Relaxed surfaces of Bi12AlO20 (I23)

Miller indices refer to the conventional cell with roughly a = 10.2 Å. A slab's termination, or an adsorbate's site, needn't be the most stable one. Unless it was free, the lattice is the bulk crystal's, which may come from another functional.

A (110) slab (2 Al, 24 Bi and 40 O atoms), relaxed in RPBE with the first 28 atoms held:
66
Lattice="9.02 0 0 -3.0067 17.0082 0 0 0 21.8726" pbc="T T F"
Bi 6.753 7.044 9.402
Bi 0.74 15.548 9.402
Bi 0.031 4.132 9.597
Bi 3.038 12.636 9.597
O 0.645 2.144 9.828
O 3.652 10.648 9.828
O 2.416 0.021 10.049
O 5.423 8.525 10.049
O 6.62 3.394 10.327
O 0.607 11.898 10.327
Bi 3.135 6.224 10.406
Bi 6.141 14.728 10.406
Bi 6.753 0.768 10.601
Bi 0.74 9.272 10.601
Bi 3.135 2.047 10.809
Bi 6.141 10.552 10.809
O 0.645 7.026 10.98
O 3.652 15.53 10.98
O 4.858 0.985 11.813
O 0.459 4.252 11.813
O 4.193 4.252 11.813
Al 6.013 4.252 11.813
O 6.62 5.969 11.813
O -1.155 9.489 11.813
O -1.821 12.756 11.813
Al 0 12.756 11.813
O 3.465 12.756 11.813
O 0.607 14.473 11.813
O 7.842 2.216 7.631
O 1.866 10.986 7.696
Bi 0.402 0.877 8.062
Bi 3.427 9.443 8.1
Bi 6.033 3.196 8.227
O 7.791 4.978 8.237
Bi -0.102 11.578 8.28
O -0.865 14.362 8.898
O 5.025 5.89 9.034
O -0.692 9.655 8.967
O 5.27 1.248 9.059
O 2.303 8.047 9.079
O 5.295 16.497 9.058
O 2.011 4.746 9.216
O 5.159 13.187 9.356
O 2.201 1.383 12.634
O 5.377 10.695 12.826
O 2.612 6.322 13.025
Bi 3.366 14.944 13.039
Bi -0.536 16.188 13.003
O 6.731 3.228 13.1
Bi 0.424 6.542 13.104
O 5.513 14.589 13.072
Bi 2.924 11.213 13.204
O 0.711 11.827 13.16
Bi -0.068 2.792 13.338
Bi 5.602 7.347 13.273
O 1.039 8.715 13.533
O 6.98 0.101 13.607
Bi 6 12.656 13.835
Bi 5.338 1.285 13.935
Bi 3.386 4.607 13.934
Bi -0.681 9.788 13.933
O 7.332 7.866 14.32
O 1.039 16.474 14.264
O 0.883 4.277 14.428
O 5.069 5.77 14.543
O 3.907 12.529 14.539

A (110) slab (2 Al, 24 Bi and 40 O atoms), relaxed in RPBE with the first 37 atoms held:
66
Lattice="9.02 0 0 -3.0067 17.0082 0 0 0 21.8726" pbc="T T F"
O 5.069 5.77 6.08
O 3.907 12.529 6.083
O 0.883 4.277 6.194
O 7.332 7.866 6.303
O 1.039 16.474 6.359
Bi 5.338 1.285 6.688
Bi 3.386 4.607 6.689
Bi -0.681 9.788 6.69
Bi 6 12.656 6.788
O 6.98 0.101 7.015
O 1.039 8.715 7.089
Bi -0.068 2.792 7.284
Bi 5.602 7.347 7.35
Bi 2.924 11.213 7.419
O 6.731 3.228 7.523
Bi 0.424 6.542 7.519
O 0.711 11.827 7.463
O 2.612 6.322 7.598
O 5.513 14.589 7.551
Bi 3.366 14.944 7.583
Bi -0.536 16.188 7.62
O 5.377 10.695 7.796
O 2.201 1.383 7.988
O 4.858 0.985 8.81
O 0.459 4.252 8.81
O 4.193 4.252 8.81
Al 6.013 4.252 8.81
O 6.62 5.969 8.81
O -1.155 9.489 8.81
O -1.821 12.756 8.81
Al 0 12.756 8.81
O 3.465 12.756 8.81
O 0.607 14.473 8.81
O 0.645 7.026 9.643
O 3.652 15.53 9.643
Bi 3.135 2.047 9.813
Bi 6.141 10.552 9.813
Bi 0.806 9.174 9.931
Bi 6.785 0.709 9.999
O -0.449 16.841 10.086
O 5.355 8.495 10.202
O 6.813 3.539 10.312
Bi 3.141 6.381 10.421
O 0.628 12.088 10.396
Bi 6.25 14.77 10.377
Bi 0.165 4.24 10.893
Bi 6.66 6.975 10.908
O 3.743 10.766 10.901
Bi 3.257 12.857 10.93
Bi 0.728 15.324 10.89
O 0.671 2.215 11.11
O 5.31 13.192 11.382
O 5.284 1.372 11.475
O 2.094 4.803 11.45
O 4.972 5.923 11.605
O 2.291 8.161 11.639
O -0.619 9.615 11.562
O 5.306 16.565 11.639
O -0.979 14.407 11.671
Bi -0.147 11.542 12.311
Bi 6.081 3.267 12.37
O 7.968 4.957 12.353
Bi 3.326 9.65 12.657
Bi 0.222 0.97 12.836
O 1.783 11.053 13.068
O 7.58 2.09 13.326

A (110) slab with N added as an adsorbate (2 Al, 24 Bi, 1 N and 40 O atoms), relaxed in RPBE with the first 37 atoms held:
67
Lattice="9.02 0 0 -3.0067 17.0082 0 0 0 21.8726" pbc="T T F"
O 5.069 5.77 6.08
O 3.907 12.529 6.083
O 0.883 4.277 6.194
O 7.332 7.866 6.303
O 1.039 16.474 6.359
Bi 5.338 1.285 6.688
Bi 3.386 4.607 6.689
Bi -0.681 9.788 6.69
Bi 6 12.656 6.788
O 6.98 0.101 7.015
O 1.039 8.715 7.089
Bi -0.068 2.792 7.284
Bi 5.602 7.347 7.35
Bi 2.924 11.213 7.419
O 6.731 3.228 7.523
Bi 0.424 6.542 7.519
O 0.711 11.827 7.463
O 2.612 6.322 7.598
O 5.513 14.589 7.551
Bi 3.366 14.944 7.583
Bi -0.536 16.188 7.62
O 5.377 10.695 7.796
O 2.201 1.383 7.988
O 4.858 0.985 8.81
O 0.459 4.252 8.81
O 4.193 4.252 8.81
Al 6.013 4.252 8.81
O 6.62 5.969 8.81
O -1.155 9.489 8.81
O -1.821 12.756 8.81
Al 0 12.756 8.81
O 3.465 12.756 8.81
O 0.607 14.473 8.81
O 0.645 7.026 9.643
O 3.652 15.53 9.643
Bi 3.135 2.047 9.813
Bi 6.141 10.552 9.813
Bi 0.896 9.144 9.904
Bi 6.89 0.65 9.994
Bi 3.119 6.253 10.204
Bi 6.17 14.576 10.197
O 6.443 3.512 10.416
O 0.545 12.261 10.49
O 3.725 10.639 10.56
O -0.335 16.984 10.625
O 5.408 8.615 10.793
Bi 6.895 6.993 10.948
Bi 0.763 15.155 10.949
Bi 0.279 4.075 10.978
Bi 3.24 12.683 10.959
O 0.957 2.012 11.075
O 2.297 4.694 11.332
O 5.339 12.988 11.309
O 5.474 16.458 11.404
O 4.998 5.984 11.507
O 2.363 8.067 11.492
O -0.45 9.526 11.596
O 5.426 0.472 11.795
O -1.137 14.742 11.799
Bi 1.162 0.216 12.278
Bi 5.774 4.142 12.344
Bi 3.713 9.396 12.309
Bi 0.085 11.384 12.425
O 7.426 5.384 12.555
O 2.111 11.018 12.78
N 5.919 0.688 13.061
O 6.848 1.529 13.099

A (110) slab (2 Al, 24 Bi and 40 O atoms), relaxed in RPBE with the first 33 atoms held:
66
Lattice="9.02 0 0 -3.0067 17.0082 0 0 0 21.8726" pbc="T T F"
O 7.842 2.216 6.381
O 1.866 10.986 6.446
Bi 0.402 0.877 6.812
Bi 3.427 9.443 6.85
Bi 6.033 3.196 6.977
O 7.791 4.978 6.987
Bi -0.102 11.578 7.03
O -0.865 14.362 7.648
O -0.692 9.655 7.717
O 5.27 1.248 7.809
O 5.025 5.89 7.784
O 2.303 8.047 7.829
O 5.295 16.497 7.808
O 2.011 4.746 7.966
O 5.159 13.187 8.106
Bi 6.753 7.044 8.152
Bi 0.74 15.548 8.152
Bi 0.031 4.132 8.347
Bi 3.038 12.636 8.347
O 0.645 2.144 8.578
O 3.652 10.648 8.578
O 2.416 0.021 8.799
O 5.423 8.525 8.799
O 6.62 3.394 9.077
O 0.607 11.898 9.077
Bi 3.135 6.224 9.156
Bi 6.141 14.728 9.156
Bi 6.753 0.768 9.351
Bi 0.74 9.272 9.351
Bi 3.135 2.047 9.559
Bi 6.141 10.552 9.559
O 0.645 7.026 9.73
O 3.652 15.53 9.73
O 0.485 14.694 10.29
O 0.255 4.272 10.422
O 6.506 6.059 10.427
O 3.174 12.778 10.462
Al 0.035 12.888 10.51
O 4.845 1.017 10.591
Al 6.074 4.289 10.571
O -1.187 9.51 10.589
O -1.752 12.787 10.604
O 4.26 4.166 10.727
O 2.175 1.421 11.379
O 5.329 10.775 11.545
Bi -0.604 16.265 11.694
O 2.618 6.319 11.763
O 5.475 14.576 11.759
Bi 3.344 14.965 11.785
O 6.779 3.321 11.899
Bi 0.441 6.554 11.854
O 0.72 12.065 11.944
Bi -0.097 2.812 12.041
Bi 5.565 7.432 11.979
Bi 2.804 11.291 11.953
O 1.023 8.755 12.298
O 6.952 0.104 12.394
Bi 5.991 12.671 12.567
Bi 5.295 1.281 12.7
Bi 3.432 4.643 12.744
Bi -0.716 9.802 12.694
O 0.985 16.498 12.972
O 0.879 4.314 13.066
O 7.288 7.925 13.067
O 3.859 12.631 13.209
O 5.1 5.868 13.269

A (211) slab (3 Al, 36 Bi and 60 O atoms), relaxed in r2SCAN+rVV10 with the first 37 atoms held:
99
Lattice="8.6852 0 0 0 14.1828 0 0 0 27.3438" pbc="T T F"
O 0.555 6.234 11.324
Bi 5.787 1.164 11.704
O 6.345 12.33 11.925
Bi 0.114 13.172 11.949
Bi 3.009 5.792 12.041
Bi 8.682 8.103 12.032
O 2.156 8.719 12.029
O 7.946 0.858 12.239
O 6.384 7.091 12.28
O 4.68 4.373 12.389
O 4.68 9.81 12.389
Bi 2.014 2.175 12.621
O 1.785 0 13.004
Bi 3.665 13.019 13.205
Bi 6.56 10.566 13.297
O 2.287 11.472 13.309
O 2.156 4.606 13.515
O 6.583 2.753 13.594
O 3.688 1.853 13.804
Bi 3.009 9.402 13.793
Bi 8.682 4.917 14.047
O 0.435 7.091 13.959
O 4.009 7.091 13.959
Al 5.79 7.091 13.959
O 8.077 12.555 13.984
O 0.793 2.485 14.479
Bi 4.909 3.617 14.465
O 0.555 9.802 14.534
O 5.182 11.43 14.585
Bi 7.804 1.299 14.792
O 6.384 5.637 14.799
O 6.384 8.546 14.799
Bi 0.77 11.872 15.376
O 3.45 13.325 15.418
Bi 8.682 8.255 15.799
O 0.555 5.238 16.02
Bi 3.009 6.08 16.043
Bi 5.713 0.224 7.688
O 7.608 1.409 7.84
Bi 6.189 6.179 8.049
O 5.587 12.257 7.962
Bi 0.323 12.898 8.104
O 3.714 0.731 8.264
O 1.589 2.998 8.307
O 1.713 11.407 8.269
O 5.568 8.108 8.416
Bi 7.756 9.333 8.608
O 7.964 7.097 8.693
Bi 3.487 3.056 9.154
O 7.975 4.457 9.211
Bi 0.961 5.7 9.26
Bi 8.553 2.298 9.41
O 7.89 11.8 9.512
O 1.255 14.037 9.643
Al 3.019 0.064 9.738
O 4.105 10.292 9.701
O 5.293 5.582 9.84
O 0.774 9.013 9.807
O 6.107 14.134 9.817
Bi 5.679 11.943 9.98
Bi 2.081 10.751 10.257
O 6.196 2.742 10.442
O 6.615 9.704 10.404
O 2.349 4.312 10.537
O 3.713 12.836 10.539
Bi 4.878 8.449 10.587
O 3.352 1.536 10.707
Bi 6.539 4.754 11.315
Bi 2.867 1.053 16.088
O 5.096 1.626 16.122
Bi 5.811 12.906 16.105
O 0.69 0.062 16.205
O 7.528 11.424 16.423
O 7.586 2.731 16.515
O 2.139 7.939 16.537
Bi 4.992 9.284 16.746
Bi 6.598 5.948 17.091
O 4.632 7.102 17.165
O 5.111 4.439 17.391
Bi 0.601 3.701 17.594
O 5.13 11.691 17.668
O 7.037 0.072 17.809
O 6.707 8.995 17.83
Bi 6.083 2.028 17.891
O 0.693 9.721 17.905
Al 0.102 14.096 17.878
O 3.398 0.073 18.014
O 2.373 5.459 18.158
Bi 2.963 12.019 18.327
O 0.63 12.486 18.365
O 7.748 4.65 18.547
Bi 7.661 10.882 18.463
O 3.561 9.647 18.589
Bi 2.028 8.313 18.66
O 0.817 1.15 18.907
O 3.468 2.725 18.966
Bi 3.997 4.671 19.179
Bi 2.638 0.795 19.877
O 3.005 12.793 20.202

A (110) slab (2 Al, 24 Bi and 40 O atoms), relaxed in r2SCAN+rVV10:
66
Lattice="8.6852 0 0 -2.8951 8.1885 0 0 0 28.786" pbc="T T F"
Bi 8.128 0.884 7.535
O 1.357 2.123 7.859
O 6.671 4.356 8.201
O -2.176 7.606 8.178
O 3.917 0.511 8.409
Bi 0.222 3.949 8.636
Bi 2.11 6.866 8.739
O 3.778 8.081 8.85
O -0.746 2.168 9.291
Bi 5.921 5.781 9.447
Bi 2.203 0.855 9.458
O 3.644 5.194 9.518
Bi 5.659 2.218 9.741
O -0.679 6.303 9.972
O 1.177 4.078 10.578
O 3.492 2.457 10.696
Al 2.961 4.142 10.788
O 1.8 7.215 10.807
O 6.125 4.07 10.876
O 6.328 1.422 11.616
Bi 0.033 6.201 11.921
Bi 3.672 7.442 11.972
Bi 0.048 2.081 12.141
O 2.309 0.029 12.424
O 3.393 4.841 12.355
O 6.411 6.143 12.669
Bi 5.8 4.188 13.008
Bi 3.66 1.408 13.193
O -0.734 3.653 13.252
O 2.289 7.566 13.54
O 8.035 0.588 13.578
O 1.747 2.479 13.58
Bi 2.023 4.547 14.245
Bi -2.177 7.517 14.541
O 3.475 0.586 15.246
O 3.666 3.677 15.208
O 4.65 6.567 15.206
O 6.584 4.62 15.534
Bi 3.003 8.014 15.593
Bi -0.88 2.77 15.778
O 0.76 3.998 16.117
O 0.538 0.718 16.431
O 2.153 6.281 16.362
Bi 4.842 4.833 16.645
Bi 2.898 1.849 16.814
Bi 0.046 6.192 16.865
O 5.022 2.346 17.17
O 7.585 3.037 17.91
O 3.308 0.008 17.979
Al 0.023 0.078 17.998
O 6.943 0.017 18.09
O 6.348 6.564 18.208
O 0.379 5.554 18.814
Bi 5.995 1.98 19.045
O 0.787 1.073 19.268
Bi 0.582 3.415 19.339
Bi 2.967 6.456 19.328
O 5.188 4.113 19.495
O 3.464 2.161 19.936
Bi 2.875 0.183 20.047
Bi 6.544 5.619 20.15
O 2.071 7.958 20.377
O -1.012 3.648 20.585
O 2.106 4.578 20.608
O 4.444 6.082 20.927
Bi 3.915 3.864 21.251

A (301) slab (4 Al, 48 Bi and 80 O atoms), relaxed in r2SCAN+rVV10:
132
Lattice="10.0288 0 0 5.0144 15.8569 0 0 0 27.0731" pbc="T T F"
Bi 12.339 7.935 7.196
Bi 5.969 8.657 7.391
O 4.378 1.736 7.57
O 2.563 5.789 7.58
O 10.378 7.229 7.632
Bi 2.65 0.61 7.872
Bi 10.437 5.174 7.946
O 4.934 10.373 7.905
Bi 6.644 0.099 8.107
O 4.378 7.629 8.227
O 7.557 14.164 8.338
O 5.364 4.572 8.402
O 12.75 14.016 8.44
Bi 5.359 12.285 8.543
O 8.481 0.921 8.624
O 1.298 2.225 8.575
Al 4.932 2.914 8.741
O 12.047 9.114 8.906
O 7.199 8.481 9.015
O 10.148 12.231 9.188
Bi 3.75 5.643 9.361
Bi 10.017 10.149 9.435
O 6.189 1.926 9.508
O 8.922 5.458 9.54
O 7.075 11.57 9.556
Bi 14.885 15.456 9.573
O 11.521 4.845 9.829
O 10.572 15.037 9.834
O 3.015 0.649 10.001
O 3.729 3.374 10.005
Bi 7.023 6.16 10.008
Bi 8.296 13.372 10.065
Bi 11.978 13.298 10.219
Bi 8.226 2.685 10.379
O 4.28 12.121 10.404
Bi 1.779 2.598 10.533
Bi 3.212 9.457 10.757
Bi 6.766 9.734 10.947
O 13.362 14.993 10.922
O 10.235 1.129 10.971
O 11.389 10.415 11.075
Bi 4.892 0.624 11.277
O 8.76 10.198 11.327
O 6.226 13.987 11.271
O 7.107 4.41 11.385
Bi 10.367 5.683 11.574
O 7.724 7.426 11.615
O 2.497 7.63 11.592
O 10.176 3.578 11.716
Al 5.17 12.705 11.884
O 7.511 1.775 12.143
O 4.975 5.898 12.22
O 2.657 2.157 12.332
Bi 5.259 3.859 12.455
O 6.141 11.358 12.53
O 8.809 15.046 12.52
O 2.123 5.154 12.746
Bi 10.034 8.896 12.84
O 11.411 15.016 12.806
Bi 13.368 15.754 12.94
O 5.376 8.475 13.026
O 13.245 10.228 13.035
Bi 6.832 15.586 12.972
O 14.176 13.236 13.231
Bi 3.367 6.867 13.341
Bi 12.059 11.975 13.492
Bi 7.045 7.053 13.581
Bi 8.381 12.162 13.732
O 9.162 5.793 13.842
O 8.23 8.8 14.039
O 10.39 10.553 14.047
Bi 8.354 3.275 14.133
Bi 1.817 3.442 14.101
Bi 5.019 10.132 14.233
O 6.397 4.012 14.267
O 7.138 13.875 14.327
O 11.156 7.67 14.543
O 3.795 3.982 14.553
Bi 10.273 15.169 14.618
O 2.657 1.015 14.741
O 7.511 1.396 14.93
O 9.989 13.13 14.853
Al 10.185 6.323 15.189
O 5.161 15.45 15.357
O 7.511 11.398 15.481
O 12.738 11.602 15.458
Bi 5.352 13.346 15.499
O 3.746 8.83 15.746
O 12.121 14.618 15.688
Bi 4.892 2.548 15.796
O 11.24 5.041 15.802
O 6.375 8.613 15.998
O 10.235 2.043 16.103
Bi 11.78 9.294 16.126
O 8.348 4.036 16.151
Bi 8.227 9.571 16.316
Bi 1.779 0.573 16.54
Bi 8.226 0.486 16.694
O 9.295 6.907 16.67
Bi 6.963 5.73 16.854
Bi 3.282 5.657 17.008
O 3.015 2.522 17.072
Bi 12.038 12.868 17.065
O 8.743 15.654 17.068
O 5.558 3.992 17.239
O 6.507 14.184 17.245
Bi 9.871 3.572 17.5
O 12.09 7.458 17.517
O 13.937 13.571 17.533
O 6.189 1.245 17.565
Bi 5.002 8.879 17.638
Bi 8.765 13.385 17.712
O 5.133 6.797 17.885
O 12.213 10.547 18.058
O 7.032 9.914 18.168
Al 4.932 0.258 18.333
O 8.481 2.251 18.449
O 1.298 0.947 18.498
Bi 10.373 6.743 18.53
O 7.735 5.012 18.633
O 2.543 4.865 18.735
O 10.378 14.456 18.671
O 9.392 11.399 18.846
Bi 6.644 3.073 18.966
Bi 5.423 13.854 19.128
Bi 2.65 2.562 19.201
O 9.948 8.655 19.168
O 5.364 11.799 19.441
O 4.378 1.435 19.504
O 7.577 13.239 19.493
Bi 10.983 10.371 19.682
Bi 7.324 11.093 19.877

A (111) slab (4 Al, 48 Bi and 80 O atoms), relaxed in r2SCAN+rVV10 with the first 52 atoms held:
132
Lattice="14.1828 0 0 7.0914 12.2827 0 0 0 25.7189" pbc="T T F"
O 4.373 2.525 10.796
O 9.81 2.525 10.796
O 7.091 7.234 10.796
Bi 8.391 0.833 11.025
Bi 3.617 4.6 11.025
Bi 9.266 6.85 11.025
O 15.81 6.258 11.167
O 11.698 7.744 11.167
O 15.041 10.563 11.167
O 5.464 0.024 11.298
O 11.43 4.72 11.298
O 4.381 7.538 11.298
Bi 12.008 0.088 11.903
Bi 1.164 1.839 11.903
Al 7.091 4.094 11.906
Bi 8.103 10.355 11.903
Bi 12.884 6.271 12.02
Bi 16.493 8.022 12.02
Bi 13.172 10.272 12.02
O 0 0 12.341
O 2.711 0.575 12.461
O 12.33 2.06 12.461
O 7.091 2.415 12.5
O 5.637 4.934 12.5
O 8.546 4.934 12.5
O 6.234 9.648 12.461
O 9.577 0.52 12.699
Bi 4.781 1.417 12.676
Bi 10.566 3.432 12.676
O 2.753 3.729 12.699
Bi 5.928 7.434 12.676
O 8.944 8.034 12.699
O 14.183 8.188 13.02
O 11.464 6.619 13.691
O 16.902 6.619 13.691
O 14.183 11.328 13.691
Bi 15.482 4.927 13.92
Bi 10.709 8.694 13.92
Bi 16.358 10.944 13.92
O 15.041 2.374 14.062
O 8.719 10.353 14.062
O 18.789 11.838 14.062
O 12.555 4.119 14.193
O 18.521 8.814 14.193
O 11.472 11.633 14.193
Bi 8.103 2.167 14.798
Bi 4.917 4.182 14.798
Bi 8.255 5.934 14.798
Al 14.183 8.188 14.801
Bi 13.172 2.084 14.915
Bi 19.975 10.365 14.915
Bi 9.402 12.116 14.915
O 14.708 1.044 7.245
O 3.425 2.925 7.695
O 18.46 10.62 7.718
O 10.266 10.486 7.779
O 14.156 3.95 7.864
Bi 8.579 9.314 7.947
Bi 10.949 0.308 8.087
O 8.146 2.166 8.247
Bi 15.677 2.612 8.2
O 5.913 8.116 8.293
O 5.066 0.449 8.385
O 10.818 4.154 8.387
O 8.269 5.724 8.474
Al 0.121 0.148 8.736
Bi 5.273 2.418 8.74
O 7.427 10.721 9.017
Bi 8.912 3.774 9.077
Bi 15.203 6.094 9.087
Bi 6.261 6.225 9.124
Bi 12.019 8.186 9.101
Bi 15.355 10.039 9.11
O 12.677 0.597 9.295
O 14.223 8.151 9.38
Bi 19.016 9.514 9.448
Bi 12.529 3.694 9.528
O 16.935 8.756 9.547
Bi 10.868 11.575 9.519
O 1.382 1.056 9.656
O 13.205 5.725 9.654
O 9.541 8.6 9.677
O 12.452 10.134 9.679
O 16.919 11.93 9.713
O 15.95 3.971 9.838
O 7.116 4.044 10.169
O 7.091 4.095 14.974
O 6.242 1.504 15.527
O 9.758 4.65 15.525
O 5.277 6.128 15.522
O 14.231 6.534 15.486
O 12.724 8.972 15.482
O 15.591 9.058 15.483
O 16.646 4.7 15.631
Bi 11.962 5.536 15.592
Bi 17.587 7.59 15.588
O 9.924 7.802 15.629
Bi 13.003 11.434 15.579
O 15.982 12.062 15.634
O 21.268 12.276 15.699
O 14.183 3.088 16.569
O 9.757 10.724 16.564
O 18.6 10.75 16.566
O 8.409 2.479 17.045
O 5.03 3.757 17.035
O 7.83 6.045 17.041
Bi 10.708 0.455 17.091
Bi 2.123 2.782 17.08
Bi 8.436 9.041 17.095
O 4.361 0.674 17.206
O 11.418 3.454 17.207
O 5.487 8.164 17.207
Al 21.271 12.28 17.49
Bi 5.962 1.997 17.605
Bi 9.466 4.169 17.608
Bi 5.838 6.116 17.604
Bi 15.054 6.192 17.608
Bi 12.016 8.435 17.608
Bi 15.478 9.947 17.605
O 1.488 0.809 17.978
O 12.734 0.884 17.988
O 13.182 5.448 18.009
O 17.059 8.697 18.003
O 12.304 10.427 18.009
O 7.048 10.584 17.987
O 14.183 8.191 18.119
Bi 13.23 3.284 18.469
Bi 18.909 9.819 18.465
Bi 10.405 11.468 18.461
O 15.551 3.994 18.586
O 9.865 9.094 18.594
O 17.13 11.471 18.59
